Relaxed surfaces of HfTi2N3 (P-3m1)

Miller indices refer to the conventional cell with roughly a = 3.1 Å, c = 7.5 Å. A slab's termination, or an adsorbate's site, needn't be the most stable one. Unless it was free, the lattice is the bulk crystal's, which may come from another functional.

A (10-12) slab (4 Hf, 12 N and 8 Ti atoms), relaxed in r2SCAN:
24
Lattice="3.0816 0 0 0 9.1807 0 0 0 21.5997" pbc="T T F"
N 1.541 1.465 7.544
N 1.541 4.519 7.476
N 1.541 7.663 7.506
Hf 0 6.119 7.556
Ti 0 0.02 7.745
Ti 0 2.904 7.686
N 0 6.125 9.631
Ti 1.541 1.427 9.725
N 0 2.936 9.663
Hf 1.541 4.526 9.748
N 0 9.115 9.716
Ti 1.541 7.648 9.807
Ti 0 9.033 11.792
Hf 0 2.974 11.852
N 1.541 4.565 11.936
Ti 0 6.074 11.874
N 1.541 7.567 11.884
N 1.541 1.375 11.969
Ti 1.541 4.597 13.914
Ti 1.541 7.481 13.855
Hf 1.541 1.381 14.044
N 0 2.982 14.123
N 0 6.035 14.055
N 0 9.018 14.093

A (10-12) slab with H added as an adsorbate (1 H, 8 Hf, 24 N and 16 Ti atoms), relaxed in r2SCAN with the first 24 atoms held:
49
Lattice="6.1632 0 0 0 9.1807 0 0 0 21.5997" pbc="T T F"
N 1.541 4.519 6.226
N 4.622 4.519 6.226
N 1.541 1.465 6.294
N 4.622 1.465 6.294
Hf 0 6.119 6.306
Hf 3.082 6.119 6.306
N 1.541 7.663 6.256
N 4.622 7.663 6.256
Ti 0 2.904 6.436
Ti 3.082 2.904 6.436
Ti 0 0.02 6.495
Ti 3.082 0.02 6.495
N 0 2.936 8.413
N 3.082 2.936 8.413
N 0 6.125 8.381
N 3.082 6.125 8.381
Ti 1.541 1.427 8.475
Ti 4.622 1.427 8.475
Hf 1.541 4.526 8.498
Hf 4.622 4.526 8.498
N 0 9.115 8.466
N 3.082 9.115 8.466
Ti 1.541 7.648 8.557
Ti 4.622 7.648 8.557
Hf 0.02 2.946 10.618
Hf 3.062 2.946 10.618
Ti 0.002 6.077 10.613
Ti 3.08 6.077 10.613
N 1.541 7.573 10.635
N 4.622 7.581 10.631
Ti 0.036 9.072 10.558
Ti 3.046 9.072 10.558
N 1.541 1.383 10.677
N 4.622 1.377 10.725
N 1.541 4.562 10.694
N 4.622 4.557 10.689
Ti 1.541 7.505 12.601
Ti 4.622 7.484 12.587
Ti 1.541 4.615 12.666
Ti 4.622 4.615 12.655
Hf 4.622 1.381 12.806
N 3.086 2.996 12.843
N 6.159 2.996 12.843
N 0 6.047 12.791
N 3.082 6.047 12.791
N 0.003 9.034 12.802
N 3.079 9.034 12.802
Hf 1.541 1.41 13.076
H 1.541 1.38 14.961

A (10-12) slab with H added as an adsorbate (1 H, 8 Hf, 24 N and 16 Ti atoms), relaxed in r2SCAN with the first 24 atoms held:
49
Lattice="6.1632 0 0 0 9.1807 0 0 0 21.5997" pbc="T T F"
N 1.541 4.519 6.226
N 4.622 4.519 6.226
N 1.541 1.465 6.294
N 4.622 1.465 6.294
Hf 0 6.119 6.306
Hf 3.082 6.119 6.306
N 1.541 7.663 6.256
N 4.622 7.663 6.256
Ti 0 2.904 6.436
Ti 3.082 2.904 6.436
Ti 0 0.02 6.495
Ti 3.082 0.02 6.495
N 0 2.936 8.413
N 3.082 2.936 8.413
N 0 6.125 8.381
N 3.082 6.125 8.381
Ti 1.541 1.427 8.475
Ti 4.622 1.427 8.475
Hf 1.541 4.526 8.498
Hf 4.622 4.526 8.498
N 0 9.115 8.466
N 3.082 9.115 8.466
Ti 1.541 7.648 8.557
Ti 4.622 7.648 8.557
Hf 0 2.945 10.611
Hf 3.082 2.945 10.636
Ti 0 6.071 10.611
Ti 3.082 6.086 10.589
N 1.545 7.576 10.623
N 4.618 7.576 10.623
Ti 0 9.054 10.565
Ti 3.082 9.077 10.567
N 1.546 4.561 10.683
N 4.618 4.561 10.683
N 1.539 1.381 10.767
N 4.624 1.381 10.767
Ti 1.53 4.618 12.648
Ti 4.633 4.618 12.648
Ti 1.543 7.493 12.58
Ti 4.62 7.493 12.58
N 0 8.966 12.676
N 0 3.096 12.757
N 3.082 6.042 12.788
N 0 6.053 12.783
N 3.082 2.976 12.896
N 3.082 9.046 12.889
Hf 1.496 1.391 12.954
Hf 4.667 1.391 12.954
H 0 1.388 14.493
